Relaxed structures from a DFT study of a free-standing (100) film of 8 cation layers cut from rock salt (Fm-3m) MgO; 2×2 cell, with 2 NH3 taken up on each face per 35 Å² cell

They can include metastable forms, forms that only their symmetry keeps from distorting, and reference structures, such as a clean host or a free molecule. Many lattices were held, and may come from another functional. Learned potentials proposed many of the starting structures, and made any amorphous part.

A film (12 H, 32 Mg, 4 N and 32 O atoms), relaxed in r2SCAN+rVV10:
80
Lattice="5.9211 0 0 0 5.9211 0 0 0 35.2" pbc="T T F"
H 4.614 1.465 7.012
H 4.271 4.438 7.014
N 4.958 1.474 7.963
N 3.923 4.437 7.964
H 5.531 0.65 8.142
H 5.531 2.301 8.127
H 3.351 3.611 8.132
H 3.348 5.262 8.132
Mg 4.413 1.479 10.215
O 0.024 2.959 10.246
O 2.934 2.958 10.246
Mg 4.466 4.439 10.214
O 0.024 5.919 10.245
O 2.934 5.92 10.245
Mg 1.482 1.479 10.342
Mg 1.476 4.439 10.342
O 4.438 1.479 12.349
O 4.441 4.44 12.349
Mg 5.91 0 12.359
O 1.479 1.479 12.381
Mg 2.969 2.961 12.359
Mg 5.91 2.958 12.359
O 1.479 4.44 12.381
Mg 2.969 5.918 12.359
Mg 1.479 1.479 14.459
Mg 4.439 1.479 14.458
O 2.962 2.96 14.457
O 5.917 2.959 14.457
Mg 1.479 4.44 14.459
Mg 4.44 4.44 14.458
O 2.962 5.92 14.457
O 5.917 5.92 14.457
O 1.479 1.479 16.551
O 4.44 1.479 16.553
Mg 2.96 2.96 16.551
Mg 5.919 2.96 16.551
O 1.479 4.44 16.551
O 4.44 4.44 16.553
Mg 2.96 5.92 16.551
Mg 5.919 5.92 16.551
Mg 1.479 1.48 18.647
Mg 4.44 1.48 18.648
O 2.959 2.96 18.646
O 5.92 2.96 18.646
Mg 1.479 4.439 18.647
Mg 4.44 4.439 18.647
O 2.959 5.92 18.647
O 5.92 5.92 18.647
O 1.479 1.482 20.742
O 4.44 1.482 20.742
Mg 2.959 2.959 20.741
Mg 5.92 2.96 20.741
O 1.479 4.437 20.742
O 4.439 4.437 20.742
Mg 2.959 5.92 20.74
Mg 5.92 5.92 20.74
O 5.92 -0.001 22.817
Mg 1.477 1.489 22.84
Mg 4.441 1.489 22.84
O 2.959 2.958 22.849
O 5.92 2.962 22.849
Mg 1.481 4.43 22.84
Mg 4.438 4.43 22.84
O 2.959 5.92 22.817
Mg 2.959 0.003 24.856
Mg 5.919 5.917 24.856
O 1.479 1.454 24.953
O 4.438 1.454 24.953
Mg 2.958 2.933 24.984
Mg 5.919 2.986 24.985
O 1.478 4.465 24.953
O 4.439 4.465 24.953
H 0.821 1.871 27.073
H 5.091 1.872 27.063
H 2.131 4.051 27.063
H 3.781 4.054 27.062
N 5.916 2.446 27.235
N 2.957 3.48 27.236
H 5.91 2.796 28.184
H 2.958 3.139 28.188

A film (12 H, 32 Mg, 4 N and 32 O atoms), relaxed in r2SCAN+rVV10:
80
Lattice="5.9211 0 0 0 5.9211 0 0 0 35.2" pbc="T T F"
H 1.618 1.773 7.014
H 4.563 4.106 7.023
H 2.551 0.729 7.911
N 1.974 1.565 7.938
N 4.929 4.343 7.937
H 5.505 5.177 7.876
H 2.562 2.337 8.271
H 5.52 3.581 8.287
Mg 1.435 1.471 10.213
O 2.944 2.967 10.243
O 5.905 2.96 10.243
Mg 4.396 4.457 10.213
O 2.938 0.007 10.257
Mg 4.424 1.477 10.35
Mg 1.464 4.45 10.35
O 5.899 5.92 10.257
Mg 2.938 0.006 12.366
Mg 5.899 0.001 12.365
O 1.457 1.485 12.362
O 4.42 1.486 12.38
Mg 2.939 2.963 12.363
Mg 5.899 2.966 12.364
O 1.459 4.443 12.38
O 4.418 4.443 12.362
O 2.939 0.004 14.461
O 5.899 0.004 14.461
Mg 1.458 1.485 14.457
Mg 4.419 1.485 14.467
O 2.939 2.964 14.461
O 5.899 2.965 14.461
Mg 1.459 4.444 14.467
Mg 4.419 4.444 14.457
Mg 2.938 0.004 16.554
Mg 5.899 0.004 16.554
O 1.458 1.484 16.554
O 4.419 1.484 16.555
Mg 2.938 2.965 16.554
Mg 5.899 2.965 16.554
O 1.458 4.445 16.555
O 4.418 4.445 16.554
O 2.937 0.004 18.648
O 5.898 0.004 18.648
Mg 1.457 1.485 18.647
Mg 4.418 1.485 18.647
O 2.937 2.964 18.647
O 5.898 2.965 18.647
Mg 1.457 4.444 18.647
Mg 4.417 4.444 18.647
Mg 2.936 0.004 20.74
Mg 5.896 0.003 20.74
O 1.455 1.487 20.741
O 4.416 1.487 20.741
Mg 2.936 2.964 20.74
Mg 5.896 2.965 20.74
O 1.456 4.441 20.741
O 4.416 4.441 20.741
O 2.934 0.002 22.816
O 5.895 0.003 22.816
Mg 1.452 1.493 22.837
Mg 4.417 1.493 22.837
O 2.934 2.961 22.847
O 5.895 2.966 22.847
Mg 1.456 4.434 22.837
Mg 4.413 4.434 22.837
Mg 2.933 0.005 24.854
Mg 5.894 5.92 24.854
O 1.453 1.457 24.95
O 4.413 1.457 24.951
Mg 2.933 2.935 24.981
Mg 5.894 2.991 24.981
O 1.453 4.469 24.951
O 4.414 4.468 24.951
H 5.06 1.871 27.048
H 0.79 1.867 27.07
H 2.099 4.049 27.055
H 3.75 4.053 27.07
N 5.885 2.442 27.232
N 2.925 3.477 27.232
H 5.873 2.781 28.186
H 2.918 3.132 28.183

A film (12 H, 32 Mg, 4 N and 32 O atoms), relaxed in r2SCAN+rVV10:
80
Lattice="5.9211 0 0 0 5.9211 0 0 0 35.2" pbc="T T F"
H 4.734 1.653 7.005
H 1.182 4.611 7.007
N 4.526 2.005 7.931
H 3.689 2.581 7.906
N 1.395 4.965 7.931
H 2.232 5.54 7.9
H 5.296 2.592 8.265
H 0.627 5.553 8.269
O 2.958 0.003 10.249
O 5.919 0.009 10.236
Mg 4.43 1.461 10.205
O 0.004 2.97 10.236
O 2.965 2.964 10.249
Mg 1.492 4.422 10.205
Mg 1.487 1.489 10.343
Mg 4.435 4.449 10.342
Mg 0.002 0.002 12.357
Mg 2.959 0.002 12.358
O 1.479 1.483 12.373
O 4.442 1.482 12.354
Mg 2.963 2.962 12.358
Mg 5.92 2.963 12.356
O 1.48 4.442 12.354
O 4.443 4.444 12.373
O 0.001 0.002 14.455
O 2.961 0.001 14.455
Mg 1.48 1.482 14.46
Mg 4.442 1.481 14.451
O 0 2.962 14.455
O 2.961 2.962 14.455
Mg 1.48 4.442 14.451
Mg 4.442 4.443 14.46
Mg 2.961 0.001 16.55
O 4.441 1.481 16.55
Mg 0 2.961 16.55
O 1.481 4.442 16.55
Mg 0 0.001 16.55
O 1.481 1.481 16.551
Mg 2.961 2.961 16.55
O 4.441 4.442 16.551
O 0 0.001 18.647
O 2.961 0 18.645
Mg 1.481 1.481 18.646
Mg 4.441 1.481 18.646
O 0 2.961 18.645
O 2.961 2.961 18.647
Mg 1.48 4.441 18.646
Mg 4.441 4.441 18.646
Mg 0.001 0.001 20.746
Mg 2.96 0 20.736
O 1.481 1.481 20.742
O 4.441 1.481 20.742
Mg 0.001 2.961 20.736
Mg 2.96 2.961 20.746
O 1.48 4.441 20.742
O 4.441 4.441 20.743
O 0.002 0.001 22.844
Mg 1.482 1.48 22.843
Mg 4.439 1.481 22.84
O 0.002 2.96 22.826
O 2.96 2.962 22.844
Mg 1.479 4.441 22.842
Mg 4.443 4.441 22.84
O 2.959 5.92 22.826
O 4.438 1.48 24.95
Mg 5.916 2.955 24.858
Mg 2.968 5.916 24.858
Mg 5.91 0.022 24.995
O 1.478 1.474 24.965
Mg 2.973 2.983 24.994
O 1.484 4.435 24.965
O 4.445 4.44 24.95
H 2.108 1.853 26.932
H 0.856 4.818 26.939
H 3.713 1.865 27.303
N 2.876 2.441 27.271
H 5.171 4.829 27.303
N 0.086 5.407 27.271
H 2.661 2.794 28.195
H 0.296 5.765 28.194
